Relaxed structures from a DFT study of these cases:
- (1-ethyl-1,4-cyclohexadiene)(ethylbenzene)ruthenium adsorbed on a full inhibitor layer of 3-hexyne (bound by hexyne → C6H9* + ½ H2; 2.8 per nm²) on bare TiN(100)
- the reaction Ru(PhEt)(Et-chd) → Ru(PhEt)* + Et-chd* (Ru(PhEt)(Et-chd) = (1-ethyl-1,4-cyclohexadiene)(ethylbenzene)ruthenium) at a full inhibitor layer of 3-hexyne (bound by hexyne → C6H9* + ½ H2; 2.8 per nm²) on bare TiN(100)
- (1-ethyl-1,4-cyclohexadiene)(ethylbenzene)ruthenium adsorbed on a full inhibitor layer of 3-hexyne (bound by hexyne → C6H9* + ½ H2; 2.8 per nm²), less one molecule per cell, on bare TiN(100)
- the reaction Ru(PhEt)(Et-chd) → Ru(PhEt)* + Et-chd* (Ru(PhEt)(Et-chd) = (1-ethyl-1,4-cyclohexadiene)(ethylbenzene)ruthenium) at a full inhibitor layer of 3-hexyne (bound by hexyne → C6H9* + ½ H2; 2.8 per nm²), less one molecule per cell, on bare TiN(100)

They can include metastable forms and reference structures, such as a clean host or a free molecule. Learned potentials proposed many of the starting structures, and made any amorphous part.

A slab (C46H67N80RuTi80), relaxed in r2SCAN+rVV10 with the first 80 atoms held:
274
Lattice="13.3585 0 0 0 13.3585 0 0 0 30" pbc="T T F"
N 0 0 6
N 6.679 0 6
Ti 4.676 0.668 6
Ti 11.355 0.668 6
N 2.672 1.336 6
N 9.351 1.336 6
Ti 0.668 2.004 6
Ti 7.347 2.004 6
N 5.343 2.672 6
N 12.023 2.672 6
Ti 3.34 3.34 6
Ti 10.019 3.34 6
N 1.336 4.008 6
N 8.015 4.008 6
Ti 6.011 4.676 6
Ti 12.691 4.676 6
N 4.008 5.343 6
N 10.687 5.343 6
Ti 2.004 6.011 6
Ti 8.683 6.011 6
N 0 6.679 6
N 6.679 6.679 6
Ti 4.676 7.347 6
Ti 11.355 7.347 6
N 2.672 8.015 6
N 9.351 8.015 6
Ti 0.668 8.683 6
Ti 7.347 8.683 6
N 5.343 9.351 6
N 12.023 9.351 6
Ti 3.34 10.019 6
Ti 10.019 10.019 6
N 1.336 10.687 6
N 8.015 10.687 6
Ti 6.011 11.355 6
Ti 12.691 11.355 6
N 4.008 12.023 6
N 10.687 12.023 6
Ti 2.004 12.691 6
Ti 8.683 12.691 6
Ti 0 0 8.112
Ti 6.679 0 8.112
N 4.676 0.668 8.112
N 11.355 0.668 8.112
Ti 2.672 1.336 8.112
Ti 9.351 1.336 8.112
N 0.668 2.004 8.112
N 7.347 2.004 8.112
Ti 5.343 2.672 8.112
Ti 12.023 2.672 8.112
N 3.34 3.34 8.112
N 10.019 3.34 8.112
Ti 1.336 4.008 8.112
Ti 8.015 4.008 8.112
N 6.011 4.676 8.112
N 12.691 4.676 8.112
Ti 4.008 5.343 8.112
Ti 10.687 5.343 8.112
N 2.004 6.011 8.112
N 8.683 6.011 8.112
Ti 0 6.679 8.112
Ti 6.679 6.679 8.112
N 4.676 7.347 8.112
N 11.355 7.347 8.112
Ti 2.672 8.015 8.112
Ti 9.351 8.015 8.112
N 0.668 8.683 8.112
N 7.347 8.683 8.112
Ti 5.343 9.351 8.112
Ti 12.023 9.351 8.112
N 3.34 10.019 8.112
N 10.019 10.019 8.112
Ti 1.336 10.687 8.112
Ti 8.015 10.687 8.112
N 6.011 11.355 8.112
N 12.691 11.355 8.112
Ti 4.008 12.023 8.112
Ti 10.687 12.023 8.112
N 2.004 12.691 8.112
N 8.683 12.691 8.112
N 13.351 0.003 10.24
Ti 4.703 0.658 10.218
Ti 11.334 0.693 10.24
N 2.675 1.334 10.234
Ti 0.649 2.007 10.217
Ti 7.369 1.984 10.226
N 5.352 2.675 10.236
Ti 10.047 3.342 10.241
Ti 3.348 3.36 10.217
N 1.334 4.016 10.239
N 8.016 4.009 10.242
Ti 5.989 4.707 10.221
Ti 12.664 4.669 10.218
N 4.003 5.353 10.25
Ti 2.032 6.027 10.246
Ti 8.69 6.017 10.249
N 0.006 6.682 10.239
Ti 11.349 7.323 10.237
N 9.344 8.014 10.246
Ti 0.689 8.71 10.211
Ti 7.317 8.671 10.244
N 12.016 9.349 10.237
Ti 3.345 9.999 10.248
Ti 9.989 10.022 10.23
N 1.346 10.689 10.243
N 8.014 10.678 10.249
Ti 6.035 11.345 10.245
Ti 12.712 11.353 10.222
N 4.014 12.017 10.245
N 10.685 12.026 10.244
Ti 1.997 12.664 10.218
Ti 8.659 12.696 10.231
N 6.678 13.355 10.245
N 9.353 1.336 10.253
N 12.027 2.669 10.251
N 10.681 5.341 10.259
N 6.678 6.678 10.262
Ti 4.676 7.355 10.263
N 2.672 8.017 10.263
N 5.339 9.353 10.262
Ti 0.001 0 12.228
Ti 2.675 1.336 12.21
Ti 5.345 2.668 12.222
Ti 1.338 4.007 12.223
Ti 8.019 4.018 12.225
Ti 13.348 6.682 12.237
Ti 12.023 9.359 12.217
Ti 4.01 12.023 12.237
Ti 10.69 12.028 12.231
N 0.693 1.995 12.328
N 7.342 2.032 12.313
N 9.999 3.321 12.332
N 6.021 4.649 12.305
N 12.713 4.697 12.294
Ti 9.358 8.001 12.251
N 0.63 8.687 12.273
N 7.354 8.658 12.318
N 3.358 10.03 12.335
N 10.033 10.017 12.342
Ti 8.013 10.676 12.34
N 6.007 11.381 12.32
N 8.695 12.669 12.322
Ti 6.68 0.009 12.386
N 4.665 0.673 12.352
N 11.365 0.664 12.374
Ti 9.333 1.327 12.372
Ti 12.045 2.679 12.37
N 3.332 3.321 12.359
Ti 3.992 5.324 12.396
Ti 10.706 5.317 12.413
N 1.993 6.007 12.358
N 8.684 6.001 12.382
Ti 6.637 6.66 12.388
N 4.659 7.374 12.367
N 11.358 7.352 12.395
Ti 2.643 8.037 12.359
Ti 1.329 10.714 12.4
N 12.681 11.361 12.376
N 2.009 12.707 12.362
Ti 5.344 9.37 12.47
H 0.737 6.281 14.524
H 8.83 8.253 14.617
C 1.48 10.646 14.637
C 6.699 0.186 14.657
C 12.538 2.873 14.687
C 10.772 4.819 14.733
C 4.076 5.219 14.654
C 5.662 9.628 14.698
C 7.866 0.646 14.826
C 9.165 1.072 14.788
H 4.442 1.732 14.84
C 11.662 3.755 14.799
H 9.742 4.468 14.772
C 5.168 5.835 14.828
C 6.422 6.37 14.81
H 13.176 7.784 14.848
C 1.947 8.082 14.798
C 1.776 9.422 14.832
C 6.867 10.058 14.798
C 8.186 10.306 14.818
H 10.214 12.523 14.84
H 7.511 4.501 14.945
H 10.168 9.416 14.869
H 1.112 2.118 15.049
H 9.331 2.134 14.986
H 6.505 7.437 15.017
H 2.92 7.648 15.015
H 8.524 11.325 14.997
H 4.822 12.588 14.997
H 1.605 12.724 15.044
H 11.238 0.582 15.085
H 13.223 0.916 15.123
H 2.033 4.836 15.118
H 8.504 5.959 15.148
C 0.732 7.232 15.079
C 9.138 9.174 15.138
C 10.262 0.158 15.307
H 10.737 6.942 15.262
C 0.085 1.954 15.401
C 7.538 5.515 15.369
H 3.133 3.541 15.485
C 3.027 4.632 15.532
C 5.488 13.305 15.496
C 1.279 11.809 15.554
C 11.034 5.981 15.688
H 0.198 11.933 15.715
C 4.728 1.242 15.778
H 3.853 9.811 15.802
H 12.09 6.045 15.936
H 4.578 8.237 15.857
C 4.814 9.305 15.897
H 0.662 6.945 16.135
H 9.126 8.914 16.202
H 3.816 1.043 16.349
H 5.348 1.942 16.343
H 5.774 12.84 16.445
H 10.193 13.353 16.39
H 7.462 5.394 16.457
H 10.488 5.853 16.63
H 11.736 8.782 16.809
H 3.08 11.674 16.753
C 0.011 2.11 16.916
C 1.997 11.698 16.897
C 3.095 5.096 16.984
H 2.979 6.18 17.048
H 10.494 10.957 16.959
H 0.261 3.133 17.204
C 5.448 9.626 17.244
H 12.836 10.107 17.19
H 8.286 0.807 17.252
H 12.358 1.901 17.265
H 8.334 3.031 17.266
H 5.644 10.696 17.34
H 7.815 11.731 17.334
H 0.698 1.426 17.422
H 4.064 4.839 17.418
H 6.402 9.103 17.363
H 1.711 10.785 17.422
H 1.76 12.548 17.54
H 2.314 4.63 17.587
C 11.989 9.528 17.567
H 12.11 12.798 17.631
H 9.933 2.53 17.812
C 10.794 10.434 17.874
C 9.043 3.096 18.095
H 4.791 9.33 18.066
C 8.094 0.332 18.204
H 9.328 4.144 18.201
H 9.936 9.824 18.181
C 7.796 12.315 18.249
H 12.318 8.999 18.465
C 12.101 12.54 18.694
C 11.09 11.437 18.952
H 13.138 12.292 18.981
H 11.499 1.313 19.171
C 8.117 1.1 19.407
C 8.44 2.575 19.394
C 11.461 0.283 19.51
H 7.417 10.604 19.52
C 7.577 11.675 19.489
H 7.522 3.133 19.614
Ru 9.515 12.729 19.669
H 9.121 2.782 20.226
C 10.83 11.155 20.32
C 7.788 0.466 20.632
H 10.361 10.214 20.596
C 7.554 12.436 20.695
C 11.188 13.353 20.87
H 12.652 11.784 21.418
C 11.566 11.972 21.362
H 7.805 1.049 21.546
H 11.01 0.796 21.579
H 7.344 11.957 21.642
H 11.147 11.791 22.353

A slab (C46H67N80RuTi80), relaxed in r2SCAN+rVV10 with the first 80 atoms held:
274
Lattice="13.3585 0 0 0 13.3585 0 0 0 30" pbc="T T F"
N 0 0 6
N 6.679 0 6
Ti 4.676 0.668 6
Ti 11.355 0.668 6
N 2.672 1.336 6
N 9.351 1.336 6
Ti 0.668 2.004 6
Ti 7.347 2.004 6
N 5.343 2.672 6
N 12.023 2.672 6
Ti 3.34 3.34 6
Ti 10.019 3.34 6
N 1.336 4.008 6
N 8.015 4.008 6
Ti 6.011 4.676 6
Ti 12.691 4.676 6
N 4.008 5.343 6
N 10.687 5.343 6
Ti 2.004 6.011 6
Ti 8.683 6.011 6
N 0 6.679 6
N 6.679 6.679 6
Ti 4.676 7.347 6
Ti 11.355 7.347 6
N 2.672 8.015 6
N 9.351 8.015 6
Ti 0.668 8.683 6
Ti 7.347 8.683 6
N 5.343 9.351 6
N 12.023 9.351 6
Ti 3.34 10.019 6
Ti 10.019 10.019 6
N 1.336 10.687 6
N 8.015 10.687 6
Ti 6.011 11.355 6
Ti 12.691 11.355 6
N 4.008 12.023 6
N 10.687 12.023 6
Ti 2.004 12.691 6
Ti 8.683 12.691 6
Ti 0 0 8.112
Ti 6.679 0 8.112
N 4.676 0.668 8.112
N 11.355 0.668 8.112
Ti 2.672 1.336 8.112
Ti 9.351 1.336 8.112
N 0.668 2.004 8.112
N 7.347 2.004 8.112
Ti 5.343 2.672 8.112
Ti 12.023 2.672 8.112
N 3.34 3.34 8.112
N 10.019 3.34 8.112
Ti 1.336 4.008 8.112
Ti 8.015 4.008 8.112
N 6.011 4.676 8.112
N 12.691 4.676 8.112
Ti 4.008 5.343 8.112
Ti 10.687 5.343 8.112
N 2.004 6.011 8.112
N 8.683 6.011 8.112
Ti 0 6.679 8.112
Ti 6.679 6.679 8.112
N 4.676 7.347 8.112
N 11.355 7.347 8.112
Ti 2.672 8.015 8.112
Ti 9.351 8.015 8.112
N 0.668 8.683 8.112
N 7.347 8.683 8.112
Ti 5.343 9.351 8.112
Ti 12.023 9.351 8.112
N 3.34 10.019 8.112
N 10.019 10.019 8.112
Ti 1.336 10.687 8.112
Ti 8.015 10.687 8.112
N 6.011 11.355 8.112
N 12.691 11.355 8.112
Ti 4.008 12.023 8.112
Ti 10.687 12.023 8.112
N 2.004 12.691 8.112
N 8.683 12.691 8.112
N 13.35 0.003 10.24
Ti 4.701 0.659 10.217
Ti 11.332 0.693 10.242
N 2.674 1.334 10.233
Ti 0.648 2.006 10.218
Ti 7.37 1.985 10.223
N 5.351 2.675 10.236
Ti 10.047 3.341 10.242
Ti 3.347 3.362 10.217
N 1.333 4.016 10.239
N 8.016 4.01 10.241
Ti 5.987 4.708 10.221
Ti 12.663 4.669 10.218
N 4.003 5.354 10.25
Ti 2.033 6.026 10.246
Ti 8.692 6.016 10.248
N 0.006 6.682 10.238
Ti 11.35 7.323 10.236
N 9.344 8.014 10.246
Ti 0.689 8.71 10.212
Ti 7.317 8.672 10.244
N 12.017 9.349 10.237
Ti 3.346 10 10.248
Ti 9.99 10.022 10.23
N 1.346 10.689 10.243
N 8.014 10.679 10.249
Ti 6.034 11.345 10.244
Ti 12.713 11.353 10.223
N 4.014 12.017 10.244
N 10.685 12.026 10.244
Ti 1.996 12.663 10.219
Ti 8.66 12.697 10.231
N 6.677 13.355 10.243
N 9.352 1.336 10.253
N 12.026 2.669 10.252
N 10.682 5.34 10.258
N 6.679 6.679 10.262
Ti 4.676 7.355 10.264
N 2.672 8.017 10.263
N 5.34 9.353 10.261
Ti 0.001 -0.001 12.23
Ti 2.674 1.337 12.209
Ti 5.344 2.671 12.22
Ti 1.337 4.008 12.224
Ti 8.02 4.019 12.223
Ti 13.349 6.683 12.237
Ti 9.358 8.001 12.249
Ti 12.022 9.358 12.218
Ti 4.009 12.024 12.236
Ti 10.689 12.03 12.23
N 4.664 0.675 12.347
N 0.69 1.996 12.327
N 7.338 2.034 12.31
N 9.997 3.321 12.331
N 6.021 4.651 12.304
N 12.715 4.696 12.292
N 0.63 8.687 12.275
N 7.357 8.659 12.32
N 3.359 10.03 12.336
N 10.033 10.017 12.343
Ti 8.016 10.675 12.338
N 6.007 11.381 12.319
N 8.693 12.67 12.324
Ti 6.678 0.009 12.373
N 11.362 0.664 12.382
Ti 9.326 1.328 12.38
Ti 12.042 2.675 12.363
N 3.332 3.322 12.361
Ti 3.991 5.323 12.405
Ti 10.71 5.322 12.422
N 1.993 6.007 12.36
N 8.686 6.001 12.38
Ti 6.636 6.661 12.379
N 4.661 7.374 12.368
N 11.359 7.351 12.397
Ti 2.646 8.036 12.358
Ti 1.33 10.711 12.403
N 12.681 11.361 12.377
N 2.008 12.707 12.364
Ti 5.348 9.371 12.468
H 0.721 6.288 14.519
C 4.1 5.232 14.649
C 1.484 10.638 14.636
C 6.624 0.163 14.656
C 12.588 2.864 14.724
H 9.776 4.433 14.743
C 10.802 4.798 14.707
H 8.885 8.282 14.666
C 5.685 9.622 14.693
C 7.778 0.644 14.811
C 9.07 1.111 14.767
C 11.698 3.728 14.785
C 5.201 5.836 14.836
C 6.453 6.36 14.838
C 1.951 8.075 14.807
C 1.784 9.414 14.831
C 6.888 10.059 14.801
C 8.202 10.327 14.833
H 4.341 1.672 14.864
H 1.135 1.975 14.89
H 7.523 4.481 14.921
H 13.18 7.788 14.906
H 10.2 9.472 14.896
H 4.748 12.525 14.879
H 10.215 12.617 14.876
H 9.184 2.18 14.972
H 6.551 7.428 15.038
H 2.927 7.638 15.005
H 8.525 11.354 14.994
H 8.54 5.926 15.094
C 0.739 7.225 15.098
H 1.621 12.71 15.067
H 11.138 0.728 15.2
H 13.172 0.896 15.232
H 2.068 4.881 15.192
C 9.174 9.216 15.171
H 10.71 6.891 15.34
C 10.175 0.248 15.354
C 0.155 1.928 15.383
C 7.579 5.492 15.35
C 5.392 13.22 15.435
H 3.158 3.568 15.524
C 3.073 4.661 15.57
C 1.276 11.793 15.561
C 11.049 5.923 15.714
H 0.192 11.927 15.698
C 4.606 1.127 15.776
H 4.579 8.235 15.836
H 3.883 9.823 15.805
H 12.11 6.012 15.937
C 4.836 9.298 15.891
H 0.7 6.909 16.147
H 9.165 8.979 16.241
H 3.683 0.881 16.308
H 10.042 0.073 16.429
H 5.201 1.796 16.402
H 7.543 5.366 16.439
H 5.657 12.699 16.361
H 10.534 5.735 16.663
H 3.047 11.641 16.803
C 0.309 2.21 16.875
C 1.961 11.659 16.919
H 0.681 3.224 17.03
C 3.209 5.134 17.015
H 10.375 11.078 17.041
H 3.106 6.22 17.075
H 11.692 8.945 17.056
H 8.104 1.16 17.238
C 5.482 9.584 17.24
H 7.778 12.045 17.176
H 1.011 1.508 17.332
H 6.418 9.028 17.35
H 12.744 10.334 17.33
H 5.714 10.646 17.345
H 12.709 2.119 17.385
H 4.194 4.872 17.407
H 1.666 10.734 17.419
H 11.933 13.019 17.538
H 1.705 12.496 17.572
H 2.452 4.681 17.659
C 11.92 9.756 17.753
H 6.532 3.295 17.964
C 10.695 10.643 17.994
H 4.818 9.302 18.06
C 7.698 12.583 18.114
C 7.897 0.613 18.151
H 9.86 10.032 18.355
C 11.929 12.859 18.62
H 8.901 3.051 18.728
H 12.27 9.312 18.688
H 11.222 1.636 18.896
H 12.974 12.68 18.929
C 6.82 3.563 18.984
H 6.982 4.643 19.013
C 10.962 11.744 18.982
C 11.243 0.644 19.336
H 7.407 10.793 19.305
C 7.494 11.872 19.325
C 7.866 1.316 19.395
C 8.079 2.803 19.407
H 5.98 3.326 19.64
Ru 9.341 13.029 19.605
H 8.389 3.118 20.407
C 10.728 11.574 20.373
C 7.52 0.61 20.58
C 7.358 12.573 20.559
C 10.997 0.471 20.72
H 10.302 10.643 20.738
C 11.436 12.513 21.327
H 10.794 1.326 21.356
H 12.53 12.375 21.389
H 7.462 1.148 21.519
H 7.152 12.032 21.474
H 11.033 12.404 22.336

A slab (C40H58N80RuTi80), relaxed in r2SCAN+rVV10 with the first 80 atoms held:
259
Lattice="13.3585 0 0 0 13.3585 0 0 0 30" pbc="T T F"
N 0 0 6
N 6.679 0 6
Ti 4.676 0.668 6
Ti 11.355 0.668 6
N 2.672 1.336 6
N 9.351 1.336 6
Ti 0.668 2.004 6
Ti 7.347 2.004 6
N 5.343 2.672 6
N 12.023 2.672 6
Ti 3.34 3.34 6
Ti 10.019 3.34 6
N 1.336 4.008 6
N 8.015 4.008 6
Ti 6.011 4.676 6
Ti 12.691 4.676 6
N 4.008 5.343 6
N 10.687 5.343 6
Ti 2.004 6.011 6
Ti 8.683 6.011 6
N 0 6.679 6
N 6.679 6.679 6
Ti 4.676 7.347 6
Ti 11.355 7.347 6
N 2.672 8.015 6
N 9.351 8.015 6
Ti 0.668 8.683 6
Ti 7.347 8.683 6
N 5.343 9.351 6
N 12.023 9.351 6
Ti 3.34 10.019 6
Ti 10.019 10.019 6
N 1.336 10.687 6
N 8.015 10.687 6
Ti 6.011 11.355 6
Ti 12.691 11.355 6
N 4.008 12.023 6
N 10.687 12.023 6
Ti 2.004 12.691 6
Ti 8.683 12.691 6
Ti 0 0 8.112
Ti 6.679 0 8.112
N 4.676 0.668 8.112
N 11.355 0.668 8.112
Ti 2.672 1.336 8.112
Ti 9.351 1.336 8.112
N 0.668 2.004 8.112
N 7.347 2.004 8.112
Ti 5.343 2.672 8.112
Ti 12.023 2.672 8.112
N 3.34 3.34 8.112
N 10.019 3.34 8.112
Ti 1.336 4.008 8.112
Ti 8.015 4.008 8.112
N 6.011 4.676 8.112
N 12.691 4.676 8.112
Ti 4.008 5.343 8.112
Ti 10.687 5.343 8.112
N 2.004 6.011 8.112
N 8.683 6.011 8.112
Ti 0 6.679 8.112
Ti 6.679 6.679 8.112
N 4.676 7.347 8.112
N 11.355 7.347 8.112
Ti 2.672 8.015 8.112
Ti 9.351 8.015 8.112
N 0.668 8.683 8.112
N 7.347 8.683 8.112
Ti 5.343 9.351 8.112
Ti 12.023 9.351 8.112
N 3.34 10.019 8.112
N 10.019 10.019 8.112
Ti 1.336 10.687 8.112
Ti 8.015 10.687 8.112
N 6.011 11.355 8.112
N 12.691 11.355 8.112
Ti 4.008 12.023 8.112
Ti 10.687 12.023 8.112
N 2.004 12.691 8.112
N 8.683 12.691 8.112
N 6.68 0 10.245
N 13.349 0.003 10.24
Ti 4.699 0.656 10.219
Ti 11.334 0.692 10.244
N 2.674 1.338 10.236
Ti 0.646 2.009 10.221
Ti 7.369 1.986 10.223
N 5.351 2.674 10.237
Ti 10.046 3.339 10.242
Ti 3.346 3.355 10.218
N 1.332 4.01 10.239
N 8.017 4.009 10.244
Ti 5.988 4.705 10.221
Ti 12.663 4.67 10.215
N 4.004 5.347 10.244
Ti 2.031 6.007 10.233
Ti 8.689 6.015 10.247
N 0.006 6.678 10.239
Ti 4.692 7.342 10.241
Ti 11.347 7.327 10.227
N 2.675 8.016 10.247
N 9.341 8.015 10.25
Ti 0.665 8.693 10.216
Ti 7.316 8.679 10.243
N 12.013 9.348 10.241
N 5.343 9.353 10.248
Ti 3.368 10.01 10.231
Ti 9.996 10.02 10.237
N 1.344 10.686 10.236
Ti 6.037 11.355 10.237
Ti 12.69 11.357 10.222
N 4.014 12.021 10.24
N 10.679 12.028 10.248
Ti 1.999 12.687 10.217
Ti 8.662 12.695 10.238
N 9.353 1.336 10.257
N 12.025 2.67 10.253
N 10.68 5.341 10.254
N 6.685 6.678 10.259
N 8.016 10.681 10.258
Ti 2.67 1.335 12.217
Ti 5.343 2.67 12.223
Ti 1.338 4.013 12.227
Ti 8.019 4.021 12.227
Ti 0 6.691 12.228
Ti 2.675 8.015 12.241
Ti 9.351 8.003 12.247
Ti 12.024 9.353 12.229
Ti 1.335 10.686 12.228
Ti 4.007 12.028 12.23
Ti 10.686 12.026 12.238
Ti 0.004 13.355 12.231
N 4.66 0.673 12.349
N 0.69 1.995 12.334
N 7.339 2.036 12.302
N 10 3.33 12.349
N 6.021 4.649 12.307
N 12.718 4.7 12.282
N 4.662 7.369 12.338
N 7.354 8.66 12.328
N 6.004 11.384 12.315
N 8.69 12.672 12.338
Ti 6.676 0.013 12.385
N 11.362 0.661 12.384
Ti 9.328 1.332 12.378
Ti 12.044 2.668 12.377
N 3.333 3.323 12.36
Ti 3.992 5.324 12.39
Ti 10.707 5.311 12.397
N 1.992 6.017 12.377
N 8.686 6.003 12.378
Ti 6.635 6.663 12.383
N 11.359 7.354 12.367
N 0.666 8.687 12.381
Ti 5.337 9.369 12.41
N 3.325 10.028 12.377
N 10.028 10.013 12.363
Ti 7.999 10.679 12.362
N 12.689 11.354 12.391
N 2.002 12.692 12.387
C 6.637 0.248 14.646
C 4.044 5.283 14.642
C 5.479 9.571 14.632
C 12.482 2.885 14.66
C 10.967 5.022 14.731
C 7.791 0.733 14.827
C 9.086 1.166 14.8
C 11.709 3.861 14.792
C 5.166 5.84 14.823
C 6.416 6.38 14.809
C 6.652 10.03 14.825
C 7.951 10.407 14.845
H 4.382 1.805 14.913
H 7.614 4.569 14.938
H 8.795 8.413 14.867
H 10 9.714 14.926
H 1.059 2.168 15.031
H 9.247 2.233 14.975
H 9.929 4.881 15.025
H 12.637 6.396 14.953
H 6.471 7.454 14.994
H 8.156 11.457 15.049
H 2.282 11.609 14.984
H 13.15 11.865 14.966
H 10.074 12.6 14.998
H 4.749 12.659 14.967
H 11.149 0.642 15.134
H 11.06 7.158 15.125
H 0.583 8.664 15.131
H 2.624 3.808 15.159
H 8.502 6.08 15.204
H 13.191 0.971 15.254
H 2.055 5.449 15.343
C 11.623 6.25 15.345
H 4.081 8.148 15.316
C 9.011 9.411 15.273
C 10.159 0.265 15.384
C 0.047 2.029 15.434
C 7.558 5.571 15.386
C 2.93 4.805 15.506
H 3.545 9.792 15.496
C 5.431 13.347 15.486
C 4.427 9.149 15.605
C 4.688 1.281 15.826
C 1.752 11.816 15.908
C 0.342 11.983 15.896
C 0.426 8.594 16.205
H 11.748 9.365 16.157
H 3.788 1.076 16.413
H 5.332 1.956 16.392
H 11.723 6.17 16.433
H 9.055 9.295 16.363
H 5.724 12.835 16.41
H 10.081 0.198 16.476
H 7.457 5.421 16.467
H 2.306 7.622 16.604
C 12.55 8.983 16.78
C 0.039 2.319 16.931
C 3.282 4.749 16.99
H 11.938 12.529 17.038
H 0.23 3.379 17.108
C 1.318 7.716 17.056
C 4.9 9.131 17.055
C 2.436 11.842 17.132
C 13.001 12.344 17.087
H 4.121 4.07 17.153
H 0.932 6.693 17.221
H 5.698 8.396 17.183
H 3.501 11.652 17.169
H 5.304 10.106 17.341
Ru 0.695 10.394 17.342
H 0.804 1.733 17.446
H 12.425 2.077 17.365
H 3.576 5.736 17.351
H 2.437 4.402 17.587
H 4.085 8.884 17.736
C 12.251 8.486 18.177
H 12.074 7.399 18.258
C 1.376 8.58 18.298
C 1.71 12.092 18.332
C 0.326 12.437 18.312
H 11.37 8.991 18.584
H 11.017 0.05 18.894
H 2.283 8.623 18.895
C 0.144 8.979 18.881
H 11.193 11.701 19.308
H 2.232 12.081 19.282
C 11.49 12.714 19.59
C 13.005 12.856 19.586
H 13.274 0.544 19.779
C 0.061 9.37 20.329
H 0.081 12.282 20.409
H 12.606 10.088 20.476
H 0.988 9.871 20.628
H 11.09 12.924 20.583
H 12.249 7.647 20.952
H 0.633 7.429 21.115
C 13.18 8.15 21.223
H 13.112 8.435 22.275
